Relaxed structures: P63/mmc Re(10-10) on I4/mmm Sr2TiO4(001)

6 cells of Re(10-10) on 5 of Sr2TiO4(001), with [1-210] along [1-10]; the film is strained by +2.8% and −0.2% in the plane and −0.5% along its normal. The learned potential PET-MAD placed the film on the substrate, for up to three pairs of terminations. DFT then relaxed up to 6 Å on each side of the interface, with the rest of the substrate held and the rest of the film rigid, and the same atoms of each slab alone.

The interface (O60Re60Sr30Ti15), relaxed in r2SCAN+rVV10:
165
Lattice="3.8813 3.8813 0 -11.6439 7.7626 0 0 0 43.2" pbc="T T F"
O -3.888 3.88 7.133
O -0.007 3.88 7.133
O 3.875 3.88 7.133
O -7.769 7.762 7.133
O -3.888 7.762 7.133
Sr -1.936 1.946 7.299
Sr 1.946 1.946 7.299
Sr -5.817 5.828 7.299
Sr -1.936 5.828 7.299
Sr -5.817 9.709 7.299
Ti 0.002 0.004 9.073
O -0.003 1.942 9.085
Ti -3.879 3.885 9.073
O -1.944 3.882 9.086
Ti 0.002 3.885 9.073
O 1.937 3.883 9.086
O -7.766 5.823 9.085
O -3.884 5.823 9.085
O -0.003 5.823 9.085
O -9.707 7.764 9.086
Ti -7.76 7.767 9.073
O -5.825 7.764 9.086
Ti -3.879 7.767 9.073
O -1.944 7.764 9.086
O -7.766 9.704 9.085
Sr -1.939 1.944 10.931
Sr 1.942 1.944 10.931
Sr -5.82 5.825 10.931
Sr -1.939 5.825 10.931
Sr -5.82 9.706 10.931
O -3.886 3.882 11.086
O -0.005 3.882 11.086
O 3.876 3.882 11.086
O -7.768 7.763 11.086
O -3.886 7.763 11.086
O -1.941 1.941 13.399
O 1.941 1.941 13.399
O -5.822 5.822 13.399
O -1.941 5.822 13.399
O -5.822 9.703 13.399
Sr 0 0 13.558
Sr -3.881 3.881 13.558
Sr 0 3.881 13.558
Sr -7.763 7.763 13.558
Sr -3.881 7.763 13.558
Ti -1.941 1.941 15.388
O 0 1.941 15.388
Ti 1.941 1.941 15.388
O -5.822 3.881 15.388
O -1.941 3.881 15.388
O 1.941 3.881 15.388
O -7.763 5.822 15.388
Ti -5.822 5.822 15.388
O -3.881 5.822 15.388
Ti -1.941 5.822 15.388
O 0 5.822 15.388
O -9.703 7.763 15.388
O -5.822 7.763 15.388
O -7.763 9.703 15.388
Ti -5.822 9.703 15.388
Sr 0 0 17.219
Sr -3.881 3.881 17.219
Sr 0 3.881 17.219
Sr -7.763 7.763 17.219
Sr -3.881 7.763 17.219
O -1.941 1.941 17.378
O 1.941 1.941 17.378
O -5.822 5.822 17.378
O -1.941 5.822 17.378
O -5.822 9.703 17.378
O -3.878 3.882 19.59
O 0.126 3.758 19.682
O -4.004 7.887 19.682
O -0.049 0.05 19.763
Sr -1.886 1.888 19.835
Sr -1.939 5.822 19.811
Sr -5.874 5.876 19.835
O -7.71 7.715 19.762
Sr -9.654 9.656 19.878
Sr -5.867 9.751 19.878
Ti 0.016 3.867 21.527
Ti -3.894 7.778 21.527
Ti -3.88 3.882 21.578
O -1.897 3.875 21.563
O 0.009 5.781 21.563
O -3.886 5.864 21.564
O -9.701 7.763 21.636
O -1.98 7.77 21.562
O -7.761 9.704 21.637
Ti -7.801 7.804 21.789
Ti -7.72 11.605 21.788
O -0.007 1.953 21.872
O 1.931 3.892 21.873
O -7.751 5.812 21.871
O -5.808 7.754 21.873
Sr -2.046 2.049 23.432
O -3.88 3.882 23.392
Sr -5.712 5.715 23.432
Sr -1.938 5.823 23.431
Sr 1.815 2.069 23.637
Sr -5.69 9.576 23.637
O -8.04 8.042 23.785
O -7.479 11.366 23.785
O -0.18 4.061 23.916
O -3.694 7.586 23.916
Re -0.318 4.199 25.822
Re -3.555 7.449 25.822
Re -8.287 8.293 25.864
Re -7.231 11.117 25.862
Re -2.309 2.303 26.372
Re -5.443 5.463 26.372
Re 0.269 1.723 26.817
Re 2.165 3.613 26.821
Re -2.892 4.859 26.808
Re -8.021 6.043 26.817
Re -0.979 6.79 26.808
Re -6.037 8.035 26.821
Re -9.698 7.765 28.241
Re -7.758 9.706 28.243
Re -1.267 3.284 28.463
Re -6.485 4.484 28.463
Re 0.604 5.158 28.463
Re -4.476 6.492 28.463
Re -0.645 0.652 29.159
Re 1.347 2.538 29.192
Re -3.875 3.883 29.186
Re -1.936 5.824 29.178
Re -7.107 7.114 29.16
Re -5.218 9.109 29.192
Re -8.714 8.719 30.697
Re -6.803 10.694 30.697
Re -2.255 2.263 30.771
Re -0.316 4.203 30.798
Re -5.499 5.505 30.771
Re -3.555 7.445 30.798
Re 0.329 1.618 31.536
Re 2.27 3.559 31.536
Re -2.905 4.853 31.536
Re -8.08 6.146 31.536
Re -0.965 6.793 31.536
Re -6.14 8.087 31.536
Re -1.289 3.238 33.136
Re -6.464 4.532 33.136
Re 0.652 5.178 33.136
Re -4.523 6.472 33.136
Re -9.698 7.766 33.136
Re -7.758 9.707 33.136
Re -0.638 0.65 33.928
Re 1.303 2.591 33.928
Re -3.872 3.885 33.928
Re -1.932 5.826 33.928
Re -7.107 7.119 33.928
Re -5.166 9.06 33.928
Re -2.255 2.27 35.507
Re -0.315 4.211 35.507
Re -5.49 5.505 35.507
Re -3.549 7.445 35.507
Re -8.724 8.739 35.507
Re -6.784 10.68 35.507
Re 0.325 1.62 36.127
Re 2.265 3.56 36.127
Re -2.91 4.854 36.127
Re -8.085 6.148 36.127
Re -0.969 6.795 36.127
Re -6.144 8.088 36.127

The strained slab of P63/mmc Re(10-10) alone (Re60), relaxed in r2SCAN+rVV10:
60
Lattice="3.8813 3.8813 0 -11.6439 7.7626 0 0 0 23.04" pbc="T T F"
Re -2.25 2.268 6.532
Re -0.309 4.209 6.532
Re -5.484 5.503 6.532
Re -3.544 7.444 6.532
Re -8.719 8.737 6.532
Re -6.778 10.678 6.532
Re 0.339 1.623 7.177
Re 2.28 3.564 7.177
Re -2.895 4.857 7.177
Re -8.07 6.151 7.177
Re -0.955 6.798 7.177
Re -6.13 8.092 7.177
Re -1.278 3.24 8.762
Re -6.453 4.534 8.762
Re 0.663 5.181 8.762
Re -4.512 6.475 8.762
Re -9.687 7.769 8.762
Re -7.747 9.709 8.762
Re -0.631 0.653 9.519
Re 1.309 2.593 9.519
Re -3.866 3.887 9.519
Re -1.925 5.828 9.519
Re -7.1 7.122 9.519
Re -5.16 9.062 9.519
Re -2.249 2.269 11.133
Re -0.308 4.21 11.133
Re -5.484 5.504 11.133
Re -3.543 7.445 11.133
Re -8.718 8.738 11.133
Re -6.777 10.679 11.133
Re 0.339 1.621 11.903
Re 2.28 3.562 11.903
Re -2.895 4.856 11.903
Re -8.07 6.149 11.903
Re -0.955 6.796 11.903
Re -6.13 8.09 11.903
Re -1.279 3.241 13.503
Re -6.454 4.535 13.503
Re 0.662 5.181 13.503
Re -4.513 6.475 13.503
Re -9.688 7.769 13.503
Re -7.747 9.71 13.503
Re -0.628 0.654 14.295
Re 1.313 2.594 14.295
Re -3.862 3.888 14.295
Re -1.922 5.829 14.295
Re -7.097 7.122 14.295
Re -5.156 9.063 14.295
Re -2.245 2.273 15.874
Re -0.305 4.214 15.874
Re -5.48 5.508 15.874
Re -3.539 7.448 15.874
Re -8.714 8.742 15.874
Re -6.774 10.683 15.874
Re 0.335 1.623 16.494
Re 2.275 3.563 16.494
Re -2.9 4.857 16.494
Re -8.075 6.151 16.494
Re -0.959 6.798 16.494
Re -6.134 8.091 16.494
